Relaxed point defects in GaSbO4 (P21/c)

Each is one defect in a periodic cell, named by the atoms that it adds and removes. Nearby atoms may have rearranged, and its site needn't be the most stable one. Unless it was free, the lattice is the bulk crystal's, which may come from another functional.

O in place of one Sb atom (Ga16O65Sb15, charge -3), loosely relaxed in r2SCAN:
96
Lattice="-6.0245 0 -9.2365 -6.0603 9.2523 0.0223 6.0603 9.2523 -0.0223" pbc="T T T"
O -4.513 3.689 -8.367
O -1.515 8.344 -8.385
O -4.541 8.368 -8.354
O -8.693 9.047 -8.372
O -7.554 12.976 -8.368
O -7.561 3.758 -8.331
O -4.488 12.975 -8.336
O -4.784 17.592 -8.207
O -7.45 8.517 -8.13
O -3.026 6.01 -7.858
O -9.053 6.055 -7.813
O -6.058 6.081 -7.823
O -8.924 10.605 -7.815
O -5.992 10.719 -7.836
O -2.991 10.665 -7.847
O -0.004 10.703 -7.845
O -6.063 15.209 -7.775
Sb -4.492 2.216 -7.008
Ga -1.496 6.942 -6.98
Sb -4.529 6.955 -6.954
Sb -4.563 16.229 -6.971
Ga -7.516 11.568 -6.922
Sb -4.501 11.575 -6.935
Ga -1.468 11.576 -6.936
Ga -7.576 6.889 -6.813
O -3.026 3.164 -6.099
O -3.027 7.82 -6.056
O -5.992 3.199 -6.027
O -6.033 7.811 -5.973
O -3.002 12.446 -6.036
O -6.023 12.477 -6.017
O -3.027 17.02 -5.983
O -0.034 7.749 -5.928
O -4.54 5.52 -5.564
O -1.506 5.479 -5.559
O -4.531 10.15 -5.554
O 1.541 10.098 -5.588
O -7.543 10.109 -5.515
O -1.487 10.127 -5.549
O -1.49 14.719 -5.502
O -4.522 14.784 -5.539
Ga -3.013 4.643 -4.645
Sb 0.01 4.656 -4.629
Sb 0.009 9.241 -4.641
Sb -6.043 9.257 -4.606
Ga -3.013 9.288 -4.602
Ga -3.03 13.846 -4.588
Sb 0.033 13.842 -4.628
Ga -3.017 18.484 -4.629
O -1.515 3.698 -3.77
O -4.504 3.732 -3.75
O -7.566 8.334 -3.705
O -4.537 8.388 -3.739
O -1.51 8.387 -3.713
O 1.517 8.377 -3.726
O -4.563 13.002 -3.72
O -1.489 12.953 -3.719
O -3.011 6.024 -3.254
O -6.087 10.696 -3.269
O -3.015 10.741 -3.273
O 0.053 10.711 -3.319
O -3.012 1.436 -3.225
O -6.036 6.02 -3.218
O -0.034 6.061 -3.222
O -3.023 15.294 -3.195
Sb -1.513 2.324 -2.319
Ga 1.491 6.939 -2.318
Sb -1.583 6.998 -2.278
Sb -1.497 11.512 -2.286
Ga 1.527 11.58 -2.34
Sb -1.504 16.172 -2.324
Ga -4.486 6.997 -2.249
Ga -4.542 11.487 -2.223
O -0.058 3.296 -1.487
O -3.008 12.536 -1.468
O 0.03 12.505 -1.474
O -3.028 3.246 -1.411
O -6.076 7.814 -1.448
O -3.041 7.792 -1.382
O -0.005 7.807 -1.403
O 3.029 7.839 -1.442
O -1.404 10.163 -1.009
O -1.507 5.534 -0.901
O 1.516 5.52 -0.888
O 1.569 10.157 -0.926
O 4.528 10.164 -0.949
O -4.661 10.281 -0.905
O -1.517 14.799 -0.894
O 1.507 14.758 -0.885
Ga -5.907 9.285 -0.075
Ga -0.037 9.36 -0.129
Ga -0.016 4.619 -0.023
Sb -3.027 4.663 0.002
Sb 3.045 9.243 -0.017
Sb -3.034 13.854 -0.016
Ga 0.001 13.865 -0.01

O in place of one Sb atom (Ga16O65Sb15, charge -2, atomic moments summing to 2.6 μB), loosely relaxed in r2SCAN:
96
Lattice="-6.0245 0 -9.2365 -6.0603 9.2523 0.0223 6.0603 9.2523 -0.0223" pbc="T T T"
Sb -9.047 4.639 -9.215
Ga -6.019 4.617 -9.23
Sb -9.064 13.86 -9.223
Ga -6.026 13.875 -9.233
Ga -0.012 9.114 -9.108
O -7.548 12.995 -8.36
O -7.547 3.723 -8.337
O -4.523 3.708 -8.344
O -7.403 8.239 -8.293
O -10.693 8.339 -8.271
O -4.528 8.349 -8.346
O -1.572 8.325 -8.332
O -4.503 12.948 -8.343
O -6.024 1.429 -7.812
O -6.028 6.032 -7.798
O -3.023 6.01 -7.831
O -3.003 10.649 -7.829
O -6.026 10.668 -7.789
O -6.053 15.255 -7.783
O -2.993 15.255 -7.806
O -9.028 10.674 -7.716
Sb -4.53 16.25 -6.989
Sb -4.46 2.27 -6.935
Ga -7.556 6.91 -6.858
Sb -4.529 6.947 -6.932
Ga -1.504 6.913 -6.922
Ga -7.591 11.553 -6.933
Sb -4.525 11.567 -6.927
Ga -1.466 11.564 -6.933
O -6.008 3.209 -6.017
O -3.024 3.263 -5.989
O -6.028 7.831 -5.974
O -3.031 7.822 -6.033
O -0.009 7.817 -5.993
O -6.044 12.489 -6.025
O -3.013 12.459 -6.049
O -3.005 17.062 -6.024
O -4.551 5.545 -5.513
O -1.507 5.521 -5.527
O -7.53 10.137 -5.453
O -1.492 10.142 -5.517
O 1.534 10.143 -5.514
O -4.523 10.173 -5.508
O -4.526 14.826 -5.543
O -1.471 14.755 -5.502
Sb 0.004 4.675 -4.668
Ga -3.005 13.912 -4.654
Ga -3.015 4.619 -4.609
Ga -9.071 9.236 -4.61
Sb -6.034 9.248 -4.59
Sb 0.016 9.247 -4.623
Ga -3.011 9.259 -4.597
Sb 0.031 13.854 -4.611
O -4.536 13.052 -3.778
O -4.53 3.729 -3.708
O -1.458 3.699 -3.721
O -7.557 8.337 -3.684
O -4.535 8.375 -3.712
O -1.503 8.362 -3.716
O 1.521 8.359 -3.728
O -1.509 12.961 -3.719
O 0.043 10.7 -3.281
O -2.991 1.418 -3.178
O -2.997 5.983 -3.242
O -0.015 6.04 -3.223
O -6.02 10.661 -3.185
O -3.028 10.72 -3.216
O -3.012 15.306 -3.197
O 0.02 15.275 -3.206
Ga -4.514 11.712 -2.444
Sb -1.489 2.3 -2.294
Ga -4.496 6.939 -2.252
Ga 1.497 6.939 -2.319
Sb -1.561 6.96 -2.282
Sb -1.482 11.538 -2.281
Ga 1.532 11.577 -2.32
Sb -1.504 16.186 -2.305
O 0.024 12.518 -1.464
O -3.001 3.223 -1.392
O 0.031 3.194 -1.437
O -3.045 7.736 -1.413
O -0.01 7.794 -1.401
O 3.027 7.85 -1.426
O -3.037 12.492 -1.428
O -0.018 17.08 -1.413
O -1.389 10.191 -0.983
O -1.489 5.492 -0.9
O 1.526 5.508 -0.901
O 4.568 10.141 -0.889
O -4.63 10.184 -0.945
O 1.528 10.161 -0.904
O 1.517 14.741 -0.875
O -1.53 14.796 -0.893
O -3.514 9.731 -0.487
Ga -0.082 9.311 -0.051
Sb 2.999 9.256 -0.017

O in place of one Sb atom (Ga16O65Sb15, charge -4, atomic moments summing to 0.9 μB), loosely relaxed in r2SCAN:
96
Lattice="-6.0245 0 -9.2365 -6.0603 9.2523 0.0223 6.0603 9.2523 -0.0223" pbc="T T T"
Sb -9.048 4.643 -9.208
Ga -6.019 4.625 -9.223
Ga -6.192 9.189 -9.172
Sb -9.057 13.848 -9.223
Ga -6.025 13.869 -9.232
Ga -5.982 18.412 -9.136
O -4.518 3.685 -8.369
O -1.531 8.344 -8.352
O -7.544 12.981 -8.361
O -7.552 3.71 -8.341
O -7.403 8.245 -8.25
O -4.492 8.328 -8.322
O -4.504 12.944 -8.344
O -10.671 8.338 -8.246
O -5.969 5.944 -7.754
O -3.003 5.998 -7.826
O -2.998 10.649 -7.817
O -6.017 10.691 -7.783
O 0.03 10.682 -7.815
O -6.051 15.246 -7.776
O -3.013 15.215 -7.774
O -9.035 10.68 -7.732
Ga -7.543 7.005 -6.98
Sb -4.527 16.252 -6.979
Sb -4.454 2.263 -6.942
Sb -4.519 6.926 -6.918
Ga -1.49 6.925 -6.931
Ga -7.59 11.514 -6.935
Sb -4.525 11.568 -6.922
Ga -1.464 11.561 -6.931
O -6.003 3.206 -6.016
O -3.026 3.257 -5.988
O -3.015 7.813 -6.024
O -0.012 7.808 -5.971
O -6.045 12.483 -6.01
O -3.012 12.456 -6.045
O -3.019 17.018 -5.971
O -5.995 7.795 -5.928
O -4.528 5.542 -5.485
O -1.507 5.517 -5.529
O -7.541 10.115 -5.463
O -1.496 10.129 -5.526
O 1.537 10.125 -5.529
O -4.521 10.162 -5.515
O -4.533 14.81 -5.533
O -1.468 14.759 -5.51
Sb -0.001 4.669 -4.65
Ga -3.019 4.624 -4.594
Sb -6.035 9.243 -4.598
Ga -3.008 9.261 -4.586
Sb 0.016 9.252 -4.62
Ga -2.997 13.907 -4.647
Sb 0.02 13.851 -4.613
Ga -3.015 18.466 -4.64
O -4.54 13.037 -3.757
O -4.537 3.743 -3.691
O -1.488 3.7 -3.732
O -7.555 8.345 -3.669
O -4.535 8.394 -3.697
O -1.497 8.372 -3.704
O 1.52 8.367 -3.718
O -1.508 12.96 -3.704
O -3.037 10.74 -3.253
O 0.048 10.752 -3.345
O -3.012 1.421 -3.191
O -2.984 5.999 -3.22
O -0.024 6.034 -3.223
O -6.069 10.7 -3.249
O -3.01 15.306 -3.193
O 0.024 15.279 -3.206
Ga -4.545 11.661 -2.387
Sb -1.518 2.311 -2.303
Ga 1.503 6.924 -2.326
Sb -1.498 11.495 -2.258
Ga 1.508 11.553 -2.295
Sb -1.497 16.181 -2.301
Ga -4.482 6.952 -2.247
Sb -1.557 6.994 -2.236
O -0.029 3.27 -1.476
O -3.029 12.523 -1.453
O 0.009 12.514 -1.455
O -3.024 3.236 -1.393
O -3.054 7.775 -1.405
O 0.042 7.753 -1.416
O 3.039 7.841 -1.424
O -0.009 17.062 -1.416
O -1.247 10.071 -1.107
O -4.83 10.27 -1.005
O -1.497 5.509 -0.875
O 1.539 5.502 -0.897
O 1.54 10.15 -0.885
O 4.55 10.161 -0.91
O 1.515 14.743 -0.87
O -1.524 14.799 -0.884
O -3.53 9.996 -0.659
Sb 3.01 9.258 -0.017

Ga in place of one O atom (Ga17O63Sb16, charge +1), loosely relaxed in r2SCAN:
96
Lattice="-6.0245 0 -9.2365 -6.0603 9.2523 0.0223 6.0603 9.2523 -0.0223" pbc="T T T"
Ga -6.018 4.58 -9.232
Ga -6.03 9.244 -9.207
Ga -0.022 9.236 -9.22
Sb -3.012 9.256 -9.243
Sb -2.995 13.871 -9.232
O -4.485 3.646 -8.382
O -1.529 8.338 -8.369
O -7.564 12.968 -8.381
O -7.547 3.729 -8.333
O -10.636 8.347 -8.303
O -4.515 8.347 -8.309
O -4.522 12.954 -8.347
O -7.432 8.339 -8.151
O -5.954 5.97 -7.794
O -3 5.999 -7.827
O -2.998 10.644 -7.826
O 0.005 10.644 -7.816
O -6.096 10.745 -7.752
O -6.068 15.25 -7.812
O -3.007 15.262 -7.801
Ga -8.57 9.431 -7.114
Sb -4.575 16.188 -6.988
Sb -4.427 2.206 -6.929
Ga -7.474 6.765 -6.946
Sb -4.497 6.931 -6.913
Ga -1.503 6.937 -6.935
Sb -4.498 11.555 -6.935
Ga -1.456 11.555 -6.927
Ga -7.468 11.93 -6.82
O -9.094 7.916 -6.076
O -3.004 12.455 -6.052
O -5.955 3.187 -6.032
O -2.963 3.299 -5.998
O -6.033 7.8 -5.977
O -3.007 7.823 -6.029
O 0.005 7.836 -6.027
O -5.948 12.553 -5.971
O -7.627 10.105 -5.564
O -1.461 5.541 -5.494
O -4.507 5.557 -5.483
O -1.507 10.137 -5.487
O -4.547 10.153 -5.525
O -1.467 14.742 -5.525
O -4.504 14.861 -5.501
O 1.538 10.108 -5.403
Sb -6.005 4.591 -4.622
Ga -2.99 4.668 -4.572
Sb 0.039 4.696 -4.587
Sb -6.046 9.222 -4.613
Ga -3.024 9.244 -4.615
Sb -0.014 9.23 -4.605
Ga -3 13.893 -4.649
Ga 2.957 9.241 -4.352
O -1.501 12.969 -3.759
O -1.481 3.737 -3.71
O -4.51 3.75 -3.702
O -1.514 8.335 -3.686
O 1.463 8.308 -3.661
O -7.58 8.352 -3.688
O -4.551 8.364 -3.71
O -4.509 13.034 -3.728
O -6.119 10.721 -3.331
O 0.045 10.71 -3.278
O -3.002 6.044 -3.165
O 0.014 6.034 -3.166
O -3.023 10.656 -3.168
O 3.039 10.703 -3.162
O -3.009 15.306 -3.196
O -0.003 15.259 -3.233
Ga -4.567 11.622 -2.389
Sb -1.473 11.584 -2.362
Sb -1.504 2.338 -2.29
Ga -4.558 6.901 -2.309
Sb -1.506 6.935 -2.273
Ga 1.518 6.923 -2.257
Ga 1.512 11.595 -2.291
Sb -1.511 16.165 -2.299
O -0.004 3.248 -1.469
O 0 12.501 -1.451
O -3.023 3.243 -1.395
O -3.056 7.84 -1.432
O 3.033 7.857 -1.424
O -3.013 12.418 -1.387
O -0.022 17.038 -1.419
O -0.014 7.783 -1.348
O -4.806 10.15 -1.104
O -1.341 10.1 -1.097
O 1.519 5.498 -0.899
O -1.518 5.552 -0.85
O 1.509 10.158 -0.861
O 4.521 10.169 -0.924
O -1.533 14.764 -0.899
O 1.535 14.779 -0.873
Sb -3.147 9.47 -0.363
Sb 3.008 4.616 -0.025
Ga 0.007 13.884 -0.041

Ga in place of one O atom (Ga17O63Sb16, charge +3), loosely relaxed in r2SCAN:
96
Lattice="-6.0245 0 -9.2365 -6.0603 9.2523 0.0223 6.0603 9.2523 -0.0223" pbc="T T T"
Ga -5.974 4.973 -9.227
Ga -6.024 9.244 -9.201
Sb -9.04 9.253 -9.193
Sb -2.986 9.274 -9.2
Ga -6.016 2.197 -9.023
O -7.416 3.613 -8.373
O -4.571 3.732 -8.426
O -7.545 12.991 -8.352
O -10.563 8.328 -8.273
O -7.557 8.332 -8.338
O -4.486 8.343 -8.314
O -1.46 8.381 -8.32
O -4.503 12.935 -8.349
O -3.004 6.016 -7.82
O -6.019 6.098 -7.75
O -9.037 10.655 -7.814
O -6.046 10.653 -7.789
O -2.963 10.689 -7.781
O -2.973 15.204 -7.804
O -6.016 15.326 -7.844
Sb -4.519 2.274 -6.876
Ga -7.553 6.948 -6.874
Ga -1.478 6.891 -6.895
Sb -4.49 6.958 -6.88
Ga -7.555 11.573 -6.907
Sb -4.565 11.555 -6.923
Sb -4.508 16.142 -6.9
Ga -1.628 11.666 -6.662
O -3.04 3.209 -6.063
O -2.978 7.833 -6.035
O 0.032 7.833 -6.03
O -6.032 7.864 -6.023
O -6.056 12.488 -6.015
O -3.118 12.52 -6.001
O -0.015 12.452 -6.009
O -3.016 17.062 -6.048
O -4.538 5.532 -5.501
O -1.505 5.498 -5.504
O -1.464 10.124 -5.529
O 1.531 10.12 -5.523
O -4.52 10.175 -5.496
O -4.542 14.792 -5.485
O -1.494 14.753 -5.491
O -7.557 10.158 -5.447
Ga -3.032 4.622 -4.625
Sb 0.002 4.643 -4.621
Sb -6.041 9.234 -4.616
Ga -3.022 9.226 -4.614
Sb 0.023 9.219 -4.602
Ga -3.031 13.91 -4.582
Sb 0.009 13.86 -4.608
Ga -3.006 18.457 -4.623
O -4.531 3.706 -3.729
O -1.509 3.7 -3.731
O -7.556 8.309 -3.713
O -4.54 8.331 -3.746
O -1.509 8.343 -3.717
O 1.53 8.346 -3.734
O -1.531 12.939 -3.72
O -4.566 13.004 -3.712
O -2.983 6.028 -3.181
O -0.009 6.023 -3.184
O -6.039 10.617 -3.166
O -3.011 10.632 -3.173
O 0.004 10.632 -3.207
O 3.023 10.597 -3.175
O 0.007 15.227 -3.216
O -3.061 15.299 -3.192
Sb -1.539 2.281 -2.406
Ga -4.505 6.858 -2.363
Ga -4.502 11.58 -2.423
Sb -1.537 16.136 -2.37
Sb -1.516 6.969 -2.298
Ga 1.519 6.996 -2.318
Sb -1.507 11.551 -2.294
Ga 1.505 11.554 -2.307
O -6.039 7.73 -1.531
O -2.989 3.182 -1.393
O -0.007 3.173 -1.411
O -0.007 7.829 -1.393
O -3.066 7.887 -1.407
O 3.104 7.913 -1.425
O -3.055 12.448 -1.394
O -0.004 12.45 -1.431
O -1.523 5.551 -0.869
O 1.574 5.592 -0.913
O -1.52 10.155 -0.884
O 1.552 14.742 -0.896
O -1.509 14.792 -0.913
O 1.543 10.157 -0.847
O 4.685 10.258 -0.778
O -4.684 10.176 -0.725
Ga 0.013 18.017 -0.101
Sb 3.038 13.837 -0.012
Sb -3.01 13.885 0.001
Ga 0.011 13.864 -0.017

Ga in place of one O atom (Ga17O63Sb16, charge +5), loosely relaxed in r2SCAN:
96
Lattice="-6.0245 0 -9.2365 -6.0603 9.2523 0.0223 6.0603 9.2523 -0.0223" pbc="T T T"
Ga -6.025 5.027 -9.211
Ga -6.024 9.243 -9.193
Sb -2.992 9.286 -9.211
Sb -9.057 9.27 -9.124
O -7.358 3.525 -8.407
O -4.668 3.464 -8.35
O -7.546 12.937 -8.379
O -4.508 12.913 -8.374
O -10.557 8.277 -8.277
O -4.48 8.328 -8.324
O -7.56 8.353 -8.304
O -1.476 8.386 -8.318
O -3.028 5.939 -7.801
O -6.017 10.639 -7.786
O -2.961 10.682 -7.775
O -2.962 15.162 -7.8
O -6.029 15.304 -7.84
O -6.022 6.078 -7.728
O -9.079 10.681 -7.704
Ga -7.555 6.948 -6.872
Ga -1.478 6.889 -6.901
Sb -4.488 6.958 -6.885
Ga -7.467 11.544 -6.915
Sb -4.547 11.56 -6.918
Sb -4.508 16.117 -6.911
Ga -1.653 11.64 -6.653
Sb -4.306 2.463 -6.626
O 0.041 7.854 -6.059
O 0.014 12.379 -6.086
O -3.016 17.044 -6.054
O -2.809 3.358 -5.996
O -2.979 7.82 -6.041
O -6.027 7.85 -6.022
O -6.03 12.516 -6.027
O -3.102 12.545 -6.023
O 1.512 10.126 -5.598
O -4.54 5.496 -5.524
O -1.484 5.592 -5.457
O -1.47 10.119 -5.538
O -4.515 10.182 -5.486
O -1.471 14.731 -5.507
O -4.534 14.815 -5.474
O -7.551 10.153 -5.447
Ga -3.003 4.746 -4.554
Sb 0.002 4.677 -4.628
Sb -6.035 9.224 -4.619
Ga -3.032 9.208 -4.614
Sb 0.008 9.211 -4.616
Ga -3.015 13.93 -4.604
Sb 0.007 13.854 -4.593
Ga -2.993 18.412 -4.639
O -4.521 3.642 -3.827
O 1.528 8.354 -3.761
O -1.527 12.903 -3.753
O -4.546 13.035 -3.77
O -1.506 3.742 -3.74
O -7.552 8.291 -3.72
O -4.541 8.318 -3.745
O -1.515 8.342 -3.718
O -6.034 10.608 -3.169
O -3.028 10.619 -3.161
O -0.007 10.608 -3.207
O 3.005 10.591 -3.218
O 0.006 15.212 -3.201
O -3.072 15.285 -3.179
O -0.009 6.032 -3.149
O -2.997 6.056 -3.135
Sb -1.56 2.285 -2.47
Ga -4.506 11.646 -2.548
Sb -1.546 16.128 -2.365
Ga -4.52 6.891 -2.337
Sb -1.521 7.004 -2.273
Ga 1.516 7.001 -2.325
Sb -1.516 11.536 -2.291
Ga 1.494 11.526 -2.309
O -0.011 3.256 -1.563
O -6.058 7.741 -1.53
O -0.006 12.455 -1.463
O -2.999 3.199 -1.439
O 0.001 7.824 -1.367
O -3.078 7.937 -1.383
O 3.091 7.901 -1.422
O -3.092 12.427 -1.404
O 1.553 5.51 -0.856
O -1.553 5.563 -0.851
O 1.536 10.157 -0.853
O -1.529 14.778 -0.908
O 1.534 14.756 -0.896
O -1.554 10.186 -0.827
O 4.678 10.306 -0.779
O -4.805 10.206 -0.519
Ga -0.001 17.971 -0.07
Ga -0.009 2.312 -0.01
Sb -3.005 13.837 -0.002
Sb 3.009 13.825 -0.036
Ga 0.005 13.865 -0.035

Ga in place of one O atom (Ga17O63Sb16, charge -1), relaxed in r2SCAN:
96
Lattice="-6.0245 0 -9.2365 -6.0603 9.2523 0.0223 6.0603 9.2523 -0.0223" pbc="T T T"
Ga -6.057 4.622 -9.234
Ga -0.047 9.241 -9.247
Sb -3.011 13.862 -9.223
O -4.549 3.78 -8.422
O -4.48 8.248 -8.398
O -10.716 8.274 -8.354
O -1.531 8.292 -8.391
O -7.588 13.1 -8.424
O -7.574 3.74 -8.331
O -4.533 12.944 -8.326
O -7.325 8.364 -8.174
O -5.798 10.508 -7.88
O -0.139 10.618 -7.864
O -6.015 6.003 -7.771
O -3.017 6.002 -7.822
O -2.999 10.623 -7.827
O -6.046 15.245 -7.779
O -3.013 15.281 -7.832
Ga -7.55 10 -7.251
Sb -4.483 2.16 -7.057
Ga -7.535 6.861 -6.895
Sb -4.522 6.93 -6.916
Ga -1.504 6.931 -6.941
Sb -4.503 11.532 -6.906
Ga -1.483 11.547 -6.928
Sb -4.546 16.207 -6.949
Ga -7.761 12.236 -6.801
O -6.002 3.177 -6.055
O -9.077 7.854 -6.061
O -6.012 7.831 -5.954
O -3.019 7.832 -6.039
O -0.006 7.827 -6.018
O -3.017 12.441 -6.034
O -6.027 12.515 -6.026
O -3.187 3.468 -5.924
O -1.48 5.518 -5.509
O -1.503 10.13 -5.477
O -4.549 10.155 -5.453
O -1.495 14.736 -5.514
O -4.518 14.814 -5.504
O -4.561 5.634 -5.425
O -7.518 9.971 -5.37
O 1.53 10.102 -5.445
Sb 0.028 13.823 -4.663
Sb 0.024 4.659 -4.603
Sb 0.009 9.237 -4.612
Ga -3.001 9.263 -4.606
Ga -3.013 13.865 -4.62
Ga -3.048 4.709 -4.525
Sb -5.998 9.158 -4.479
Ga 3.003 9.194 -4.545
O -1.502 3.727 -3.72
O -4.558 3.771 -3.653
O -1.51 8.333 -3.693
O 1.495 8.296 -3.708
O -1.505 12.942 -3.733
O -4.543 12.986 -3.728
O -7.581 8.286 -3.646
O -4.477 8.331 -3.648
O -3.013 1.437 -3.208
O -0.031 6.028 -3.202
O -6.082 10.681 -3.233
O -3.025 10.677 -3.177
O 0.03 10.677 -3.247
O -0.001 15.243 -3.224
O -3.018 15.253 -3.202
O -3.024 6.053 -3.136
Sb -1.523 2.32 -2.312
Ga 1.525 6.914 -2.347
Sb -1.536 6.956 -2.27
Ga -4.568 11.577 -2.314
Sb -1.492 11.551 -2.312
Ga 1.517 11.577 -2.334
Sb -1.516 16.142 -2.311
Ga -4.562 6.912 -2.24
O -0.04 3.242 -1.454
O 0.003 7.777 -1.432
O 3.032 7.82 -1.435
O -3.034 12.448 -1.387
O -0.003 12.47 -1.419
O 3.024 12.485 -1.421
O -0.029 17.046 -1.433
O -3.039 7.848 -1.343
O 1.474 5.557 -0.959
O -4.747 10.131 -1.02
O -1.39 10.101 -1.022
O 1.569 10.105 -0.969
O 4.504 10.139 -0.962
O -1.538 5.554 -0.866
O -1.536 14.781 -0.916
O 1.519 14.762 -0.869
Ga 0.076 9.178 -0.151
Sb 2.954 4.681 -0.077
Sb -3.182 9.407 -0.051
Sb 3.026 9.228 -0.016
Ga -0.002 13.896 -0.025

Ga in place of one O atom (Ga17O63Sb16, charge +2, atomic moments summing to 0.9 μB), loosely relaxed in r2SCAN:
96
Lattice="-6.0245 0 -9.2365 -6.0603 9.2523 0.0223 6.0603 9.2523 -0.0223" pbc="T T T"
Ga -0.022 9.232 -9.241
Ga -6.018 9.265 -9.231
Sb -3.01 9.258 -9.245
Sb -2.994 13.863 -9.239
O -4.485 3.659 -8.38
O -1.521 8.339 -8.377
O -7.564 12.989 -8.401
O -7.545 3.731 -8.333
O -10.61 8.321 -8.346
O -4.529 8.354 -8.32
O -4.523 12.953 -8.348
O -7.516 8.369 -8.231
O -5.975 5.994 -7.807
O -3.008 6.008 -7.833
O -2.997 10.643 -7.828
O 0.012 10.634 -7.813
O -6.06 15.261 -7.819
O -3.004 15.266 -7.813
O -6.102 10.738 -7.749
Ga -8.516 9.458 -7.015
Sb -4.567 16.171 -6.979
Sb -4.473 2.245 -6.938
Ga -7.489 6.74 -6.925
Sb -4.506 6.94 -6.919
Ga -1.504 6.939 -6.942
Sb -4.494 11.553 -6.933
Ga -1.471 11.558 -6.927
Ga -7.451 11.962 -6.859
O -9.078 7.911 -6.084
O 0.021 7.85 -6.051
O -5.976 3.195 -6.031
O -2.972 3.263 -6.039
O -6.063 7.833 -6.019
O -3.01 7.826 -6.041
O -3.006 12.455 -6.05
O -5.947 12.551 -5.978
O -1.465 5.523 -5.507
O -4.517 5.552 -5.496
O -7.61 10.13 -5.519
O -1.5 10.142 -5.491
O -4.545 10.153 -5.519
O -1.474 14.736 -5.512
O -4.498 14.855 -5.497
O 1.563 10.116 -5.439
Sb -6.012 4.594 -4.613
Ga -2.995 4.662 -4.582
Sb 0.041 4.686 -4.59
Sb -6.031 9.219 -4.599
Ga -3.016 9.242 -4.619
Sb -0.009 9.236 -4.618
Ga -3.003 13.88 -4.625
Ga 2.963 9.248 -4.319
O -1.497 12.955 -3.755
O -4.511 3.736 -3.719
O -1.481 3.718 -3.726
O -7.576 8.345 -3.697
O -4.54 8.342 -3.723
O -1.509 8.324 -3.706
O 1.465 8.312 -3.681
O -4.516 13.02 -3.726
O -6.093 10.682 -3.271
O -3.001 6.035 -3.176
O 0.023 6.029 -3.175
O -3.024 10.648 -3.167
O 0.026 10.668 -3.233
O 3.037 10.706 -3.152
O -3.01 15.307 -3.189
O -0.004 15.257 -3.23
Ga -4.551 11.614 -2.362
Sb -1.499 2.34 -2.288
Ga -4.56 6.886 -2.324
Sb -1.496 6.921 -2.3
Ga 1.519 6.928 -2.261
Sb -1.498 11.577 -2.348
Ga 1.506 11.6 -2.289
Sb -1.51 16.173 -2.3
O 0.005 3.234 -1.457
O -3.022 3.241 -1.399
O -3.049 7.825 -1.445
O -0.03 7.813 -1.372
O 3.03 7.871 -1.435
O -3.019 12.456 -1.403
O -0.013 12.485 -1.448
O -0.011 17.062 -1.439
O -1.446 10.146 -0.972
O -4.694 10.176 -0.979
O 1.505 5.514 -0.895
O -1.519 5.55 -0.863
O 1.508 10.167 -0.864
O 4.531 10.172 -0.921
O -1.526 14.785 -0.897
O 1.537 14.776 -0.883
Sb -3.125 9.325 -0.253
Ga 0 4.587 -0.001
Sb 3.006 4.637 -0.04
Ga 0.01 13.889 -0.048

Ga in place of one O atom (Ga17O63Sb16, charge +4, atomic moments summing to 0.7 μB), loosely relaxed in r2SCAN:
96
Lattice="-6.0245 0 -9.2365 -6.0603 9.2523 0.0223 6.0603 9.2523 -0.0223" pbc="T T T"
Ga -5.997 4.993 -9.222
Ga -6.024 9.243 -9.197
Sb -9.049 9.254 -9.168
Sb -2.993 9.275 -9.204
Ga -6.011 2.255 -9.125
O -7.386 3.572 -8.39
O -4.615 3.621 -8.409
O -4.504 12.919 -8.366
O -7.549 12.962 -8.366
O -10.565 8.308 -8.28
O -7.56 8.336 -8.328
O -4.486 8.329 -8.323
O -1.471 8.378 -8.321
O -3.02 5.972 -7.806
O -6.034 10.642 -7.781
O -9.059 10.666 -7.771
O -2.962 10.683 -7.777
O -2.968 15.18 -7.797
O -6.022 15.311 -7.838
O -6.021 6.079 -7.735
Ga -7.554 6.946 -6.873
Ga -1.48 6.89 -6.9
Sb -4.492 6.957 -6.879
Ga -7.511 11.565 -6.904
Sb -4.557 11.557 -6.919
Sb -4.509 16.133 -6.905
Sb -4.413 2.36 -6.764
Ga -1.639 11.654 -6.663
O 0.035 7.848 -6.052
O 0.001 12.435 -6.054
O -3.016 17.061 -6.06
O -2.941 3.275 -6.028
O -2.98 7.832 -6.045
O -6.032 7.867 -6.032
O -6.042 12.51 -6.027
O -3.11 12.538 -6.02
O -4.537 5.521 -5.501
O -1.497 5.541 -5.479
O -1.465 10.127 -5.528
O 1.524 10.128 -5.541
O -4.518 10.186 -5.484
O -1.482 14.747 -5.491
O -4.538 14.811 -5.475
O -7.555 10.163 -5.441
Ga -3.017 4.677 -4.585
Sb 0.004 4.66 -4.624
Sb -6.039 9.228 -4.617
Ga -3.027 9.217 -4.615
Sb 0.014 9.209 -4.607
Ga -3.025 13.918 -4.593
Sb 0.011 13.861 -4.598
Ga -3 18.437 -4.629
O -4.528 3.677 -3.767
O -4.541 8.319 -3.753
O 1.529 8.343 -3.751
O -1.505 3.71 -3.742
O -7.555 8.294 -3.725
O -1.514 8.334 -3.723
O -1.528 12.912 -3.747
O -4.556 13.012 -3.744
O -2.991 6.033 -3.152
O -0.009 6.019 -3.161
O -6.036 10.604 -3.158
O -3.019 10.617 -3.158
O -0.001 10.614 -3.202
O 3.015 10.587 -3.185
O 0.006 15.213 -3.198
O -3.065 15.285 -3.178
Ga -4.504 11.612 -2.479
Sb -1.548 2.282 -2.437
Sb -1.541 16.134 -2.368
Ga -4.513 6.875 -2.349
Sb -1.519 6.981 -2.289
Ga 1.517 6.993 -2.318
Sb -1.51 11.542 -2.293
Ga 1.498 11.543 -2.308
O -0.01 3.214 -1.482
O -6.049 7.745 -1.54
O -2.991 3.189 -1.414
O -0.005 7.828 -1.386
O -3.072 7.914 -1.404
O 3.096 7.911 -1.429
O -3.069 12.444 -1.402
O -0.008 12.457 -1.448
O -1.538 5.561 -0.855
O 1.567 5.559 -0.885
O -1.536 10.173 -0.852
O -1.515 14.794 -0.904
O 1.543 14.754 -0.89
O 1.538 10.162 -0.844
O 4.687 10.277 -0.773
O -4.733 10.201 -0.643
Ga 0.001 18.004 -0.093
Sb 3.024 13.833 -0.023
Sb -3.005 13.867 -0.004
Ga 0.009 13.864 -0.023
